Relaxed structures: Fm-3m Na2S(111) on P42/mnm SnO2(100)

4 cells of Na2S(111) on 5 of SnO2(100), with [10-1] along [010]; the film is strained by +3.8% and +1.0% in the plane and −1.3% along its normal. The learned potential PET-MAD placed the film on the substrate, for up to three pairs of terminations. DFT then relaxed up to 6 Å on each side of the interface, with the rest of the substrate held and the rest of the film rigid, and the same atoms of each slab alone.

The interface (40 Na, 80 O, 20 S and 40 Sn atoms), relaxed in r2SCAN+rVV10:
180
Lattice="0 4.7519 0 -16.0241 0 0 0 0 51.2" pbc="T T F"
O -12.82 1.725 6.817
O -9.615 1.725 6.817
O -6.41 1.725 6.817
O -3.206 1.725 6.817
O -0.001 1.725 6.817
Sn -14.423 2.321 7.852
Sn -11.218 2.321 7.852
Sn -8.013 2.321 7.852
Sn -4.808 2.321 7.852
Sn -1.603 2.321 7.852
O -12.819 3.425 8.711
O -9.614 3.425 8.711
O -6.41 3.425 8.711
O -3.205 3.425 8.711
O 0 3.425 8.711
O -14.423 0.973 9.369
O -11.218 0.973 9.369
O -8.013 0.973 9.369
O -4.809 0.973 9.369
O -1.604 0.973 9.369
Sn -12.821 0.005 10.254
Sn -9.616 0.005 10.254
Sn -6.411 0.005 10.254
Sn -3.206 0.005 10.254
Sn -0.001 0.005 10.254
O -14.423 3.822 11.161
O -11.218 3.822 11.161
O -8.013 3.822 11.161
O -4.809 3.822 11.161
O -1.604 3.822 11.161
O -12.819 1.451 11.713
O -9.614 1.451 11.713
O -6.41 1.451 11.713
O -3.205 1.451 11.713
O 0 1.451 11.713
Sn -14.422 2.376 12.626
Sn -11.217 2.376 12.626
Sn -8.012 2.376 12.626
Sn -4.807 2.376 12.626
Sn -1.602 2.376 12.626
O -12.819 3.3 13.549
O -9.614 3.3 13.549
O -6.41 3.3 13.549
O -3.205 3.3 13.549
O 0 3.3 13.549
O -14.422 0.923 14.078
O -11.217 0.923 14.078
O -8.012 0.923 14.078
O -4.807 0.923 14.078
O -1.602 0.923 14.078
Sn -12.819 0 15.002
Sn -9.614 0 15.002
Sn -6.41 0 15.002
Sn -3.205 0 15.002
Sn 0 0 15.002
O -14.422 3.828 15.925
O -11.217 3.828 15.925
O -8.012 3.828 15.925
O -4.807 3.828 15.925
O -1.602 3.828 15.925
O -12.819 1.452 16.454
O -9.614 1.452 16.454
O -6.41 1.452 16.454
O -3.205 1.452 16.454
O 0 1.452 16.454
Sn -14.422 2.376 17.378
Sn -11.217 2.376 17.378
Sn -8.012 2.376 17.378
Sn -4.807 2.376 17.378
Sn -1.602 2.376 17.378
O -12.819 3.3 18.301
O -9.614 3.3 18.301
O -6.41 3.3 18.301
O -3.205 3.3 18.301
O 0 3.3 18.301
O -14.422 0.923 18.83
O -11.217 0.923 18.83
O -8.012 0.923 18.83
O -4.807 0.923 18.83
O -1.602 0.923 18.83
Sn -12.819 0 19.753
Sn -9.614 0 19.753
Sn -6.41 0 19.753
Sn -3.205 0 19.753
Sn 0 0 19.753
O -14.423 3.834 20.698
O -11.22 3.83 20.675
O -8.013 3.83 20.674
O -4.803 3.829 20.674
O -1.601 3.832 20.69
O -16.015 1.446 21.241
O -12.839 1.444 21.231
O -9.609 1.442 21.216
O -6.411 1.433 21.228
O -3.199 1.444 21.224
Sn -11.223 2.37 22.107
Sn -8.012 2.384 22.116
Sn -4.802 2.377 22.112
Sn -1.596 2.376 22.141
Sn -14.427 2.389 22.165
O -9.627 3.331 23.02
O -6.402 3.347 23
O -12.801 3.332 23.063
O -3.207 3.327 23.055
O -0.012 3.34 23.09
O -11.208 1.017 23.628
O -4.81 1.05 23.669
O -1.608 1.026 23.679
O -14.422 1.059 23.741
O -8.014 1.066 23.683
Sn -12.8 4.713 24.539
Sn -9.592 4.694 24.5
Sn -6.421 4.711 24.487
Sn -3.232 4.697 24.529
Sn -0.005 4.708 24.598
O -7.992 3.981 25.5
O -14.389 4.007 25.566
O -4.858 4.114 25.602
O -1.648 4.212 25.689
O -11.174 4.278 25.682
Na -6.301 3.143 27.525
Na -14.361 3.061 27.691
Na -10.499 0.473 27.807
Na -2.264 0.456 27.799
S -15.682 0.657 28.701
S -7.691 0.679 28.658
S -3.66 2.898 28.739
S -11.739 2.887 28.797
Na -5.02 0.595 29.569
Na -8.987 2.986 29.552
Na -0.977 2.968 29.604
Na -13.062 0.573 29.657
Na -15.725 0.609 31.511
Na -7.702 0.614 31.473
Na -11.701 2.96 31.542
Na -3.699 2.967 31.505
S -13.046 0.59 32.445
S -5.03 0.594 32.414
S -9.024 2.985 32.408
S -1.018 2.982 32.422
Na -10.361 0.6 33.32
Na -2.349 0.6 33.32
Na -14.367 2.976 33.32
Na -6.355 2.976 33.32
Na -13.045 0.599 35.201
Na -5.033 0.599 35.201
Na -9.039 2.975 35.201
Na -1.027 2.975 35.201
S -10.367 0.6 36.105
S -2.355 0.6 36.105
S -14.373 2.976 36.105
S -6.361 2.976 36.105
Na -15.702 0.6 37.009
Na -7.69 0.6 37.009
Na -11.696 2.976 37.009
Na -3.684 2.976 37.009
Na -10.374 0.599 38.89
Na -2.362 0.599 38.89
Na -14.38 2.975 38.89
Na -6.368 2.975 38.89
S -15.708 0.6 39.794
S -7.696 0.6 39.794
S -11.702 2.976 39.794
S -3.69 2.976 39.794
Na -13.038 0.596 40.695
Na -5.026 0.596 40.695
Na -9.032 2.972 40.695
Na -1.02 2.972 40.695
Na -15.71 0.604 42.559
Na -7.698 0.604 42.559
Na -11.704 2.98 42.559
Na -3.692 2.98 42.559
S -13.039 0.599 43.508
S -5.026 0.599 43.508
S -9.032 2.975 43.508
S -1.02 2.975 43.508
Na -10.367 0.599 44.312
Na -2.355 0.599 44.312
Na -14.373 2.975 44.312
Na -6.361 2.975 44.312

The strained slab of Fm-3m Na2S(111) alone (40 Na and 20 S atoms), relaxed in r2SCAN+rVV10:
60
Lattice="0 4.7519 0 -16.0241 0 0 0 0 30.24" pbc="T T F"
Na -10.361 0.601 6.934
Na -2.344 0.603 6.94
Na -14.364 2.98 6.936
Na -6.35 2.977 6.936
S -15.693 0.6 7.727
S -7.684 0.602 7.727
S -11.69 2.976 7.727
S -3.675 2.977 7.729
Na -13.02 0.602 8.666
Na -5.012 0.592 8.667
Na -9.021 2.975 8.668
Na -0.998 2.973 8.666
Na -15.719 0.605 10.524
Na -7.702 0.6 10.524
Na -11.712 2.981 10.526
Na -3.695 2.979 10.524
S -13.04 0.604 11.428
S -5.026 0.602 11.429
S -9.034 2.977 11.428
S -1.02 2.978 11.428
Na -10.359 0.601 12.314
Na -2.347 0.601 12.314
Na -14.365 2.977 12.314
Na -6.353 2.977 12.314
Na -13.043 0.6 14.195
Na -5.031 0.6 14.195
Na -9.037 2.976 14.195
Na -1.025 2.976 14.195
S -10.365 0.601 15.099
S -2.353 0.601 15.099
S -14.371 2.977 15.099
S -6.359 2.977 15.099
Na -15.7 0.601 16.003
Na -7.688 0.601 16.003
Na -11.694 2.977 16.003
Na -3.682 2.977 16.003
Na -10.372 0.6 17.884
Na -2.36 0.6 17.884
Na -14.378 2.976 17.884
Na -6.366 2.976 17.884
S -15.706 0.601 18.788
S -7.694 0.601 18.788
S -11.7 2.977 18.788
S -3.688 2.977 18.788
Na -13.036 0.597 19.689
Na -5.024 0.597 19.689
Na -9.03 2.973 19.689
Na -1.018 2.973 19.689
Na -15.708 0.605 21.553
Na -7.696 0.605 21.553
Na -11.702 2.981 21.553
Na -3.69 2.981 21.553
S -13.037 0.6 22.502
S -5.024 0.6 22.502
S -9.03 2.976 22.502
S -1.018 2.976 22.502
Na -10.365 0.6 23.306
Na -2.353 0.6 23.306
Na -14.371 2.976 23.306
Na -6.359 2.976 23.306
